Relaxed structures from a DFT study of Si substituting for Ni at the Σ5 (310)[001] symmetric tilt grain boundary in CsCl-type NiAl

They can include metastable forms and reference structures, such as a clean host or a free molecule. Learned potentials proposed many of the starting structures, and made any amorphous part.

A periodic cell (Al84Ni83Si), relaxed in r2SCAN with the first 24 atoms held:
168
Lattice="8.5913 0 0 0 9.056 0 0 0 26.1439" pbc="T T T"
Ni 0 1.01 0
Ni 2.864 1.01 0
Ni 5.728 1.01 0
Al 1.432 5.395 0
Al 4.296 5.395 0
Al 7.159 5.395 0
Ni 0 7.196 1.179
Ni 2.864 7.196 1.179
Ni 5.728 7.196 1.179
Al 1.432 2.71 1.275
Al 4.296 2.71 1.275
Al 7.159 2.71 1.275
Al 1.432 0.002 1.853
Al 4.296 0.002 1.853
Al 7.159 0.002 1.853
Al 1.432 0.002 24.291
Al 4.296 0.002 24.291
Al 7.159 0.002 24.291
Al 1.432 2.71 24.869
Al 4.296 2.71 24.869
Al 7.159 2.71 24.869
Ni 0 7.196 24.965
Ni 2.864 7.196 24.965
Ni 5.728 7.196 24.965
Ni 2.861 4.566 2.002
Ni 5.726 4.566 2.002
Ni 8.587 4.566 2.002
Al 1.428 6.327 2.906
Al 4.293 6.325 2.906
Al 7.155 6.327 2.908
Ni 2.861 1.76 2.953
Ni 5.725 1.759 2.953
Ni 8.586 1.757 2.952
Ni 2.861 8.155 3.723
Ni 5.722 8.157 3.73
Ni 8.586 8.157 3.741
Al 1.425 3.606 3.836
Al 4.291 3.605 3.837
Al 7.154 3.606 3.838
Al 1.427 0.871 4.705
Al 4.288 0.87 4.709
Al 7.15 0.871 4.713
Ni 2.858 5.407 4.716
Ni 5.721 5.409 4.727
Ni 8.584 5.411 4.722
Ni 2.853 2.668 5.643
Ni 5.722 2.67 5.648
Ni 8.582 2.667 5.649
Al 1.429 7.227 5.565
Al 4.286 7.23 5.566
Al 7.147 7.229 5.571
Al 1.418 4.476 6.522
Al 4.283 4.472 6.524
Al 7.157 4.476 6.527
Ni -0.001 9.019 6.485
Ni 2.853 9.015 6.478
Ni 5.707 9.023 6.492
Al 1.432 1.748 7.432
Al 7.148 1.743 7.441
Al 4.268 1.753 7.434
Ni 2.855 6.298 7.359
Ni 5.705 6.295 7.368
Ni 8.588 6.302 7.361
Ni 2.826 3.55 8.337
Ni 5.732 3.546 8.332
Al 1.438 8.103 8.278
Al 4.265 8.122 8.278
Al 7.145 8.101 8.255
Ni 8.587 3.531 8.365
Ni 0.03 0.816 9.212
Ni 5.675 0.863 9.244
Al 4.268 5.348 9.196
Al 1.433 5.369 9.189
Al 7.147 5.365 9.181
Ni 2.823 0.848 9.307
Ni 0.023 7.196 10.039
Ni 5.67 7.168 9.997
Al 4.267 2.683 10.105
Ni 2.858 7.22 10.055
Al 1.385 2.635 10.221
Al 7.191 2.615 10.193
Al 7.105 8.892 10.87
Ni 8.574 4.494 11.004
Ni 2.83 4.414 11.066
Ni 5.743 4.408 11.056
Al 4.265 8.962 11.122
Al 1.39 9.042 11.185
Ni 5.647 1.766 11.835
Al 1.439 6.319 11.78
Al 4.288 6.303 11.779
Al 7.118 6.312 11.766
Ni 2.935 1.796 11.891
Si 7.449 1 12.905
Ni 8.542 7.994 12.971
Ni 2.865 8.084 13.038
Al 4.323 3.638 13.074
Al 1.444 3.651 13.051
Al 7.192 3.694 13.068
Ni 5.799 8.169 13.079
Ni 2.876 1.907 14.271
Ni 5.766 1.866 14.282
Al 1.45 6.386 14.335
Al 4.326 6.401 14.33
Ni 0.081 2.032 14.35
Al 7.176 6.386 14.353
Al 1.442 0.032 14.914
Al 4.296 0.028 14.945
Ni 0.031 4.531 15.12
Ni 2.9 4.539 15.074
Ni 5.75 4.517 15.071
Al 7.19 9.036 15.151
Al 4.314 2.756 16.011
Al 7.166 2.761 16.049
Ni 2.881 7.315 16.04
Al 1.509 2.78 16.064
Ni 0.043 7.275 16.076
Ni 5.726 7.291 16.074
Ni 2.886 0.903 16.833
Ni 0.066 0.931 16.858
Ni 5.714 0.92 16.856
Al 1.466 5.46 16.941
Al 4.312 5.46 16.93
Al 7.174 5.456 16.942
Ni 0.023 3.645 17.831
Ni 5.732 3.646 17.833
Ni 2.902 3.658 17.843
Al 1.457 8.184 17.83
Al 4.305 8.182 17.832
Al 7.182 8.186 17.839
Al 1.46 1.815 18.7
Al 4.306 1.81 18.694
Al 7.176 1.81 18.688
Ni 0.019 6.371 18.763
Ni 2.882 6.373 18.768
Ni 5.74 6.376 18.76
Ni 0.019 0.019 19.627
Ni 2.878 0.011 19.635
Ni 5.74 0.016 19.627
Al 1.448 4.549 19.633
Al 7.173 4.547 19.627
Al 4.314 4.553 19.638
Ni 0.012 2.719 20.486
Ni 2.88 2.718 20.492
Ni 5.741 2.716 20.488
Al 1.444 7.279 20.567
Al 4.308 7.28 20.568
Al 7.172 7.281 20.563
Al 1.441 0.906 21.421
Al 4.306 0.904 21.42
Al 7.169 0.905 21.417
Ni 0.008 5.455 21.426
Ni 2.874 5.455 21.436
Ni 5.74 5.458 21.431
Al 1.439 3.634 22.306
Al 4.305 3.634 22.308
Al 7.168 3.634 22.305
Ni 0.006 8.184 22.409
Ni 2.87 8.181 22.414
Ni 5.736 8.182 22.412
Ni 0.003 1.774 23.185
Ni 2.868 1.776 23.18
Ni 5.732 1.775 23.182
Al 1.435 6.347 23.237
Al 4.301 6.347 23.238
Al 7.165 6.348 23.236
Ni 0.003 4.576 24.145
Ni 2.867 4.576 24.145
Ni 5.732 4.577 24.146

A periodic cell (Al84Ni83Si), relaxed in r2SCAN with the first 24 atoms held:
168
Lattice="8.5913 0 0 0 9.056 0 0 0 26.1439" pbc="T T T"
Ni 0 1.01 0
Ni 2.864 1.01 0
Ni 5.728 1.01 0
Al 1.432 5.395 0
Al 4.296 5.395 0
Al 7.159 5.395 0
Ni 0 7.196 1.179
Ni 2.864 7.196 1.179
Ni 5.728 7.196 1.179
Al 1.432 2.71 1.275
Al 4.296 2.71 1.275
Al 7.159 2.71 1.275
Al 1.432 0.002 1.853
Al 4.296 0.002 1.853
Al 7.159 0.002 1.853
Al 1.432 0.002 24.291
Al 4.296 0.002 24.291
Al 7.159 0.002 24.291
Al 1.432 2.71 24.869
Al 4.296 2.71 24.869
Al 7.159 2.71 24.869
Ni 0 7.196 24.965
Ni 2.864 7.196 24.965
Ni 5.728 7.196 24.965
Ni -0.001 4.57 1.993
Ni 2.863 4.571 1.997
Ni 5.729 4.571 1.996
Al 1.431 6.335 2.902
Al 4.296 6.335 2.901
Al 7.161 6.335 2.902
Ni 2.864 1.767 2.956
Ni 5.729 1.764 2.954
Ni 8.59 1.766 2.954
Ni 0 8.165 3.728
Ni 2.864 8.164 3.726
Ni 5.73 8.166 3.73
Al 1.43 3.619 3.831
Al 4.299 3.618 3.831
Al 7.16 3.619 3.832
Al 1.432 0.883 4.709
Al 4.296 0.884 4.71
Al 7.16 0.882 4.713
Ni 2.865 5.43 4.701
Ni 5.732 5.434 4.709
Ni 8.59 5.432 4.714
Ni 2.865 2.691 5.637
Ni 5.735 2.687 5.643
Ni 8.588 2.687 5.641
Al 1.431 7.248 5.568
Al 4.297 7.248 5.566
Al 7.163 7.251 5.572
Al 1.429 4.512 6.5
Al 4.302 4.511 6.498
Al 7.16 4.51 6.509
Ni 0.007 9.042 6.493
Ni 2.863 9.03 6.481
Ni 5.725 9.039 6.492
Al 1.442 1.775 7.422
Al 4.287 1.774 7.421
Al 7.163 1.766 7.447
Ni 0.004 6.332 7.387
Ni 2.867 6.327 7.361
Ni 5.727 6.33 7.368
Ni 2.868 3.61 8.283
Ni 5.731 3.588 8.308
Ni 8.59 3.591 8.303
Al 1.444 8.138 8.287
Al 4.287 8.138 8.283
Al 7.164 8.143 8.272
Al 1.446 5.397 9.193
Al 4.292 5.397 9.189
Al 7.16 5.391 9.194
Ni 0.068 0.888 9.266
Ni 2.86 0.857 9.274
Ni 5.669 0.884 9.255
Ni 0.032 7.208 10.042
Ni 5.705 7.214 10.026
Al 1.47 2.727 10.077
Al 4.264 2.712 10.086
Al 7.158 2.687 10.127
Ni 2.871 7.245 10.066
Al 7.153 8.971 10.88
Ni 5.729 4.457 11.038
Ni 0.005 4.477 11.062
Ni 2.872 4.465 11.052
Al 4.271 9.004 11.142
Al 1.442 9.004 11.177
Ni 5.606 1.841 11.839
Ni 0.12 1.887 11.818
Al 1.455 6.339 11.799
Al 4.313 6.325 11.789
Al 7.153 6.35 11.784
Ni 2.856 1.832 11.868
Si 7.221 0.861 13.073
Al 1.451 3.648 13.073
Al 4.294 3.643 13.073
Al 7.153 3.633 13.073
Ni 2.921 8.015 13.071
Ni 5.798 8.093 13.071
Ni 2.858 1.834 14.28
Ni 5.611 1.847 14.312
Ni 0.118 1.889 14.329
Al 1.456 6.341 14.348
Al 4.315 6.327 14.357
Al 7.155 6.354 14.362
Al 1.444 9.006 14.969
Al 4.273 9.006 15.002
Ni 0.007 4.478 15.084
Ni 2.874 4.467 15.094
Ni 5.73 4.46 15.109
Al 7.153 8.973 15.267
Al 7.16 2.691 16.022
Al 1.471 2.729 16.069
Al 4.265 2.713 16.061
Ni 0.033 7.21 16.104
Ni 2.873 7.246 16.081
Ni 5.705 7.215 16.121
Ni 0.069 0.889 16.88
Ni 2.862 0.858 16.872
Ni 5.67 0.886 16.891
Al 1.447 5.4 16.953
Al 4.293 5.4 16.958
Al 7.161 5.394 16.952
Ni 0.001 3.594 17.843
Ni 5.733 3.591 17.84
Ni 2.868 3.611 17.864
Al 1.444 8.139 17.858
Al 4.288 8.139 17.863
Al 7.165 8.144 17.873
Al 1.443 1.776 18.723
Al 4.287 1.776 18.725
Al 7.164 1.767 18.699
Ni 0.005 6.333 18.759
Ni 2.868 6.327 18.786
Ni 5.728 6.33 18.779
Al 1.43 4.514 19.646
Al 4.303 4.513 19.648
Al 7.161 4.512 19.637
Ni 0.007 9.043 19.653
Ni 2.864 9.031 19.664
Ni 5.726 9.041 19.653
Ni 2.865 2.693 20.508
Ni 5.736 2.688 20.501
Ni 8.589 2.688 20.503
Al 1.431 7.248 20.577
Al 4.298 7.248 20.579
Al 7.164 7.252 20.573
Al 1.432 0.884 21.436
Al 4.297 0.885 21.435
Al 7.161 0.883 21.431
Ni 2.865 5.431 21.443
Ni 5.732 5.435 21.435
Ni 8.59 5.433 21.43
Al 1.43 3.62 22.314
Al 4.299 3.619 22.314
Al 7.161 3.62 22.313
Ni 0 8.166 22.417
Ni 2.864 8.165 22.418
Ni 5.729 8.167 22.414
Ni 2.864 1.768 23.187
Ni 5.729 1.765 23.189
Ni 8.59 1.766 23.189
Al 1.431 6.335 23.242
Al 4.297 6.335 23.243
Al 7.161 6.336 23.241
Ni 2.864 4.571 24.148
Ni 5.729 4.572 24.148
Ni -0.001 4.571 24.152

A periodic cell (Al84Ni83Si), relaxed in r2SCAN with the first 24 atoms held:
168
Lattice="8.5913 0 0 0 9.056 0 0 0 26.1439" pbc="T T T"
Ni 0 1.01 0
Ni 2.864 1.01 0
Ni 5.728 1.01 0
Al 1.432 5.395 0
Al 4.296 5.395 0
Al 7.159 5.395 0
Ni 0 7.196 1.179
Ni 2.864 7.196 1.179
Ni 5.728 7.196 1.179
Al 1.432 2.71 1.275
Al 4.296 2.71 1.275
Al 7.159 2.71 1.275
Al 1.432 0.002 1.853
Al 4.296 0.002 1.853
Al 7.159 0.002 1.853
Al 1.432 0.002 24.291
Al 4.296 0.002 24.291
Al 7.159 0.002 24.291
Al 1.432 2.71 24.869
Al 4.296 2.71 24.869
Al 7.159 2.71 24.869
Ni 0 7.196 24.965
Ni 2.864 7.196 24.965
Ni 5.728 7.196 24.965
Ni 0 4.574 2.006
Ni 2.864 4.575 2.006
Ni 5.728 4.576 2.006
Al 1.431 6.348 2.912
Al 4.296 6.346 2.912
Al 7.162 6.348 2.913
Ni 0 1.777 2.965
Ni 2.865 1.776 2.966
Ni 5.726 1.776 2.966
Ni 0.001 8.185 3.737
Ni 2.865 8.184 3.733
Ni 5.729 8.184 3.733
Al 1.435 3.634 3.846
Al 4.297 3.634 3.849
Al 7.158 3.634 3.846
Al 1.436 0.905 4.732
Al 4.296 0.91 4.735
Al 7.157 0.905 4.732
Ni 0.002 5.452 4.725
Ni 2.86 5.457 4.719
Ni 5.734 5.457 4.72
Ni 0.002 2.706 5.648
Al 1.43 7.285 5.586
Al 4.297 7.288 5.576
Al 7.165 7.285 5.587
Ni 2.862 2.717 5.676
Ni 5.733 2.717 5.675
Ni 0.002 0.026 6.526
Ni 2.867 0.022 6.527
Ni 5.727 0.021 6.527
Al 1.422 4.546 6.538
Al 7.173 4.546 6.538
Al 4.297 4.555 6.522
Ni 0.003 6.393 7.406
Ni 2.871 6.389 7.373
Ni 5.724 6.391 7.373
Al 1.436 1.824 7.472
Al 4.297 1.818 7.484
Al 7.16 1.823 7.471
Ni 2.876 3.683 8.338
Ni 5.72 3.681 8.336
Al 1.442 8.211 8.33
Al 4.297 8.17 8.322
Al 7.156 8.212 8.33
Ni 0.002 3.664 8.425
Al 1.452 5.526 9.195
Al 4.299 5.481 9.233
Al 7.144 5.528 9.191
Ni 0.005 0.936 9.336
Ni 5.678 0.865 9.349
Ni 2.914 0.865 9.351
Al 1.531 2.668 10.079
Al 7.065 2.661 10.075
Ni 2.869 7.327 10.134
Ni 5.729 7.329 10.13
Ni 0.005 7.454 10.125
Al 4.3 2.776 10.152
Ni 2.8 4.524 11.077
Ni 5.814 4.521 11.079
Si 8.582 4.395 11.161
Al 4.298 0.034 11.285
Al 1.429 0.093 11.289
Al 7.169 0.093 11.285
Ni 0.001 2.119 11.842
Al 1.436 6.437 11.806
Al 4.301 6.356 11.818
Al 7.161 6.446 11.805
Ni 2.888 1.941 11.899
Ni 5.71 1.938 11.899
Al 4.3 3.678 13.092
Ni 0.004 8.011 13.108
Ni 2.875 8.049 13.119
Ni 5.723 8.051 13.121
Al 1.5 3.603 13.221
Al 7.097 3.597 13.228
Ni 0.006 1.752 14.224
Ni 2.899 1.762 14.264
Ni 5.699 1.762 14.264
Al 1.437 6.282 14.358
Al 4.299 6.297 14.367
Al 7.162 6.282 14.359
Al 1.439 8.984 14.979
Al 4.299 8.972 15.004
Al 7.16 8.985 14.98
Ni 0.003 4.427 15.114
Ni 2.887 4.434 15.14
Ni 5.712 4.434 15.141
Al 1.437 2.639 15.993
Al 4.299 2.646 16.016
Al 7.163 2.639 15.993
Ni 0.004 7.218 16.065
Ni 2.859 7.214 16.071
Ni 5.739 7.214 16.071
Ni 0.004 0.827 16.826
Ni 2.865 0.825 16.843
Ni 5.732 0.825 16.842
Al 1.432 5.381 16.954
Al 4.299 5.388 16.967
Al 7.165 5.381 16.954
Ni 0.003 3.56 17.798
Ni 2.863 3.562 17.812
Ni 5.734 3.562 17.811
Al 1.431 8.115 17.834
Al 4.298 8.112 17.835
Al 7.166 8.115 17.834
Al 1.431 1.744 18.679
Al 4.298 1.745 18.684
Al 7.165 1.744 18.679
Ni 0.002 6.315 18.778
Ni 2.862 6.316 18.778
Ni 5.734 6.317 18.778
Al 1.431 4.486 19.62
Al 4.298 4.488 19.622
Al 7.164 4.487 19.62
Ni 0.002 9.017 19.635
Ni 2.863 9.019 19.629
Ni 5.731 9.019 19.628
Ni 0.002 2.665 20.477
Ni 2.864 2.667 20.476
Ni 5.731 2.667 20.476
Al 1.433 7.237 20.572
Al 4.297 7.238 20.569
Al 7.161 7.237 20.571
Al 1.433 0.869 21.419
Al 4.297 0.87 21.417
Al 7.16 0.87 21.418
Ni 0.001 5.416 21.427
Ni 2.865 5.417 21.425
Ni 5.729 5.417 21.425
Al 1.433 3.604 22.299
Al 4.296 3.604 22.297
Al 7.16 3.604 22.298
Ni 0 8.159 22.415
Ni 2.865 8.159 22.414
Ni 5.728 8.159 22.414
Ni 0 1.758 23.18
Ni 2.864 1.759 23.18
Ni 5.728 1.759 23.18
Al 1.432 6.329 23.237
Al 4.296 6.329 23.236
Al 7.16 6.328 23.236
Ni 0 4.565 24.139
Ni 2.865 4.565 24.138
Ni 5.726 4.565 24.138

A periodic cell (Al84Ni83Si), relaxed in r2SCAN with the first 24 atoms held:
168
Lattice="8.5913 0 0 0 9.056 0 0 0 26.1439" pbc="T T T"
Ni 0 1.01 0
Ni 2.864 1.01 0
Ni 5.728 1.01 0
Al 1.432 5.395 0
Al 4.296 5.395 0
Al 7.159 5.395 0
Ni 0 7.196 1.179
Ni 2.864 7.196 1.179
Ni 5.728 7.196 1.179
Al 1.432 2.71 1.275
Al 4.296 2.71 1.275
Al 7.159 2.71 1.275
Al 1.432 0.002 1.853
Al 4.296 0.002 1.853
Al 7.159 0.002 1.853
Al 1.432 0.002 24.291
Al 4.296 0.002 24.291
Al 7.159 0.002 24.291
Al 1.432 2.71 24.869
Al 4.296 2.71 24.869
Al 7.159 2.71 24.869
Ni 0 7.196 24.965
Ni 2.864 7.196 24.965
Ni 5.728 7.196 24.965
Ni 0 4.57 2.003
Ni 2.863 4.569 2.008
Ni 5.729 4.569 2.008
Al 1.433 6.338 2.911
Al 4.296 6.337 2.914
Al 7.16 6.338 2.911
Ni 0 1.771 2.958
Ni 2.857 1.776 2.955
Ni 5.735 1.776 2.955
Ni 0.001 8.17 3.74
Ni 2.864 8.173 3.733
Ni 5.729 8.173 3.734
Al 4.296 3.625 3.849
Al 1.43 3.621 3.851
Al 7.163 3.621 3.852
Al 1.43 0.9 4.721
Al 4.296 0.912 4.691
Al 7.163 0.9 4.722
Ni 0.002 5.434 4.721
Ni 2.859 5.433 4.729
Ni 5.736 5.433 4.729
Al 1.432 7.257 5.585
Al 4.297 7.251 5.58
Al 7.163 7.257 5.584
Ni 0.002 2.7 5.689
Ni 2.864 2.7 5.678
Ni 5.73 2.699 5.678
Ni 0.003 0.004 6.494
Ni 2.908 0.019 6.456
Ni 5.684 0.019 6.454
Al 1.426 4.537 6.541
Al 4.297 4.523 6.538
Al 7.169 4.537 6.541
Ni 2.874 6.353 7.406
Ni 5.72 6.352 7.405
Al 1.427 1.787 7.489
Al 4.298 1.776 7.487
Al 7.168 1.787 7.488
Ni 0.003 6.41 7.486
Al 1.531 8.223 8.21
Al 7.064 8.223 8.204
Ni 2.868 3.593 8.34
Ni 5.727 3.594 8.34
Al 4.299 8.168 8.346
Ni 0.003 3.63 8.359
Al 1.462 5.387 9.225
Al 4.299 5.448 9.228
Al 7.134 5.386 9.224
Ni 8.59 0.73 9.419
Ni 2.871 0.876 9.374
Ni 5.728 0.876 9.375
Si 8.589 7.438 10.023
Al 4.298 2.738 10.139
Ni 2.797 7.315 10.119
Ni 5.808 7.315 10.117
Al 1.431 2.688 10.157
Al 7.166 2.688 10.158
Ni 0.004 4.414 11.11
Ni 2.855 4.505 11.065
Ni 5.742 4.505 11.065
Al 4.299 0.013 11.251
Al 1.492 0.079 11.379
Al 7.104 0.081 11.386
Al 1.415 6.325 11.831
Al 7.182 6.323 11.833
Al 4.301 6.362 11.786
Ni 0.003 1.887 11.92
Ni 2.912 1.938 11.906
Ni 5.683 1.939 11.906
Al 1.436 3.641 13.11
Al 7.163 3.64 13.11
Al 4.299 3.682 13.107
Ni 2.874 8.002 13.098
Ni 5.723 8.002 13.101
Ni 0.004 8.035 13.174
Ni 0.004 1.802 14.273
Ni 2.873 1.819 14.264
Ni 5.726 1.818 14.264
Al 1.435 6.315 14.38
Al 4.3 6.304 14.356
Al 7.164 6.315 14.382
Al 1.449 9.023 14.977
Al 4.299 9.017 14.957
Al 7.15 9.023 14.978
Ni 0.004 4.455 15.117
Ni 2.861 4.456 15.105
Ni 5.738 4.456 15.105
Al 1.437 2.679 16
Al 4.299 2.686 16
Al 7.161 2.679 16
Ni 0.004 7.264 16.059
Ni 2.879 7.252 16.064
Ni 5.719 7.253 16.065
Ni 0.003 0.858 16.84
Ni 2.873 0.858 16.834
Ni 5.724 0.857 16.834
Al 1.436 5.41 16.949
Al 4.299 5.406 16.944
Al 7.161 5.41 16.949
Ni 0.003 3.589 17.805
Ni 2.867 3.59 17.811
Ni 5.73 3.589 17.811
Al 1.438 8.141 17.828
Al 4.298 8.141 17.834
Al 7.159 8.141 17.828
Al 1.436 1.769 18.679
Al 4.298 1.769 18.681
Al 7.161 1.77 18.679
Ni 0.003 6.341 18.762
Ni 2.867 6.336 18.77
Ni 5.728 6.337 18.77
Al 1.432 4.51 19.619
Al 4.298 4.508 19.62
Al 7.163 4.51 19.619
Ni 0.002 9.04 19.623
Ni 2.865 9.039 19.626
Ni 5.731 9.039 19.626
Ni 0.002 2.685 20.475
Ni 2.865 2.685 20.477
Ni 5.73 2.685 20.477
Al 1.432 7.252 20.565
Al 4.297 7.253 20.567
Al 7.162 7.252 20.564
Al 1.432 0.882 21.416
Al 4.297 0.882 21.416
Al 7.161 0.882 21.416
Ni 0.001 5.429 21.428
Ni 2.864 5.429 21.425
Ni 5.73 5.429 21.425
Al 1.432 3.614 22.298
Al 4.297 3.614 22.299
Al 7.161 3.614 22.298
Ni 0.001 8.167 22.412
Ni 2.864 8.167 22.412
Ni 5.729 8.167 22.412
Ni 0 1.763 23.182
Ni 2.864 1.765 23.18
Ni 5.728 1.765 23.18
Al 1.432 6.335 23.235
Al 4.296 6.335 23.235
Al 7.16 6.335 23.235
Ni 0 4.568 24.14
Ni 2.864 4.568 24.139
Ni 5.728 4.568 24.139

A slab (Al84Ni83Si), relaxed in r2SCAN with the first 24 atoms held:
168
Lattice="8.5913 0 0 0 9.056 0 0 0 38.56" pbc="T T F"
Al 1.433 8.987 15.665
Al 4.297 8.987 15.665
Al 7.16 8.987 15.665
Al 1.433 2.622 16.239
Al 4.297 2.622 16.239
Al 7.16 2.622 16.239
Ni 0.001 7.125 16.329
Ni 2.865 7.125 16.329
Ni 5.728 7.125 16.329
Ni 0.001 0.925 17.533
Ni 2.865 0.925 17.533
Ni 5.728 0.925 17.533
Al 1.433 5.325 17.505
Al 4.297 5.325 17.505
Al 7.16 5.325 17.505
Ni 0.001 7.131 18.692
Ni 2.865 7.131 18.692
Ni 5.728 7.131 18.692
Al 1.433 2.632 18.786
Al 4.297 2.632 18.786
Al 7.16 2.632 18.786
Al 1.433 8.985 19.389
Al 4.297 8.985 19.389
Al 7.16 8.985 19.389
Al 1.434 8.825 6.5
Al 4.298 8.825 6.5
Al 7.162 8.825 6.499
Ni 0.001 4.575 6.643
Ni 2.865 4.575 6.643
Ni 5.729 4.575 6.643
Al 1.434 2.725 7.248
Al 4.297 2.725 7.248
Al 7.161 2.725 7.248
Ni 0.002 7.136 7.399
Ni 2.866 7.136 7.399
Ni 5.73 7.136 7.399
Ni 0.002 0.877 8.125
Ni 2.866 0.877 8.124
Ni 5.73 0.877 8.125
Al 1.434 5.374 8.338
Al 4.298 5.374 8.338
Al 7.161 5.374 8.339
Ni 0.002 3.506 9.208
Ni 2.866 3.506 9.209
Ni 5.73 3.506 9.209
Al 1.434 8.079 9.167
Al 4.298 8.079 9.167
Al 7.162 8.079 9.167
Al 1.434 1.692 10.019
Al 4.298 1.692 10.019
Al 7.162 1.692 10.019
Ni 0.002 6.283 10.15
Ni 2.865 6.283 10.15
Ni 5.729 6.283 10.15
Al 1.434 4.437 10.986
Al 4.298 4.437 10.986
Al 7.161 4.437 10.986
Ni 0.002 8.957 10.995
Ni 2.866 8.957 10.995
Ni 5.729 8.957 10.995
Ni 0.002 2.599 11.844
Ni 2.866 2.599 11.845
Ni 5.73 2.599 11.844
Al 1.433 7.179 11.937
Al 4.297 7.179 11.937
Al 7.161 7.179 11.937
Al 1.433 0.805 12.777
Al 4.297 0.805 12.777
Al 7.161 0.805 12.777
Ni 0.002 5.354 12.796
Ni 2.865 5.354 12.795
Ni 5.729 5.354 12.796
Al 1.433 3.539 13.663
Al 4.298 3.539 13.663
Al 7.161 3.539 13.664
Ni 0.002 8.096 13.777
Ni 2.866 8.096 13.778
Ni 5.729 8.096 13.777
Ni 0.001 1.692 14.533
Ni 2.865 1.693 14.532
Ni 5.729 1.692 14.532
Al 1.433 6.258 14.605
Al 4.297 6.258 14.604
Al 7.161 6.258 14.605
Ni 0.001 4.486 15.504
Ni 2.865 4.486 15.505
Ni 5.729 4.486 15.504
Ni 0.002 4.505 19.5
Ni 2.865 4.505 19.497
Ni 5.729 4.505 19.501
Al 1.433 6.266 20.428
Al 4.297 6.267 20.428
Al 7.161 6.268 20.428
Ni 0.001 1.7 20.484
Ni 2.865 1.698 20.483
Ni 5.729 1.7 20.485
Al 1.435 3.561 21.347
Al 4.296 3.561 21.347
Al 7.161 3.56 21.347
Ni 0.003 8.09 21.276
Ni 2.865 8.088 21.27
Ni 5.728 8.09 21.276
Al 1.435 0.815 22.247
Al 4.296 0.815 22.247
Al 7.161 0.815 22.248
Ni 0.003 5.363 22.236
Ni 2.866 5.364 22.24
Ni 5.729 5.363 22.236
Ni 0.006 2.639 23.15
Al 1.435 7.174 23.126
Al 4.298 7.174 23.126
Al 7.162 7.176 23.123
Ni 2.867 2.64 23.151
Ni 5.727 2.639 23.15
Ni 0.008 8.974 24.042
Ni 2.867 8.969 24.031
Ni 5.726 8.974 24.041
Al 1.435 4.456 24.058
Al 4.298 4.456 24.058
Al 7.162 4.455 24.051
Al 7.163 1.736 24.943
Al 1.444 1.738 24.95
Al 4.29 1.737 24.95
Ni 2.867 6.271 24.962
Ni 5.736 6.265 24.951
Ni 8.59 6.265 24.951
Al 7.163 8.079 25.844
Ni 5.738 3.538 25.862
Ni 8.588 3.538 25.863
Ni 2.867 3.555 25.88
Al 1.435 8.076 25.851
Al 4.3 8.076 25.851
Ni 0.006 0.855 26.74
Ni 5.729 0.855 26.74
Ni 2.867 0.853 26.78
Al 7.163 5.343 26.78
Al 1.415 5.354 26.78
Al 4.321 5.354 26.781
Ni 2.868 7.153 27.641
Ni 5.76 7.159 27.649
Ni 8.568 7.159 27.649
Al 7.164 2.646 27.699
Al 1.433 2.661 27.677
Al 4.304 2.662 27.677
Al 1.417 8.973 28.523
Al 4.32 8.973 28.523
Al 7.164 9.019 28.521
Ni 2.868 4.496 28.591
Ni 5.784 4.451 28.669
Ni 8.546 4.451 28.667
Ni 0.029 1.724 29.467
Ni 2.869 1.707 29.484
Ni 5.708 1.724 29.467
Al 1.406 6.289 29.516
Al 4.331 6.288 29.516
Al 7.164 6.25 29.578
Ni 2.869 8.048 30.161
Ni 5.806 8.11 30.234
Ni 8.521 8.11 30.233
Al 1.458 3.587 30.327
Al 4.28 3.588 30.327
Al 7.165 3.428 30.568
Al 1.462 0.508 31.283
Al 4.277 0.508 31.284
Al 7.165 0.813 31.357
Ni 0.438 2.428 32.013
Ni 5.299 2.428 32.013
Si 2.87 2.487 32.174
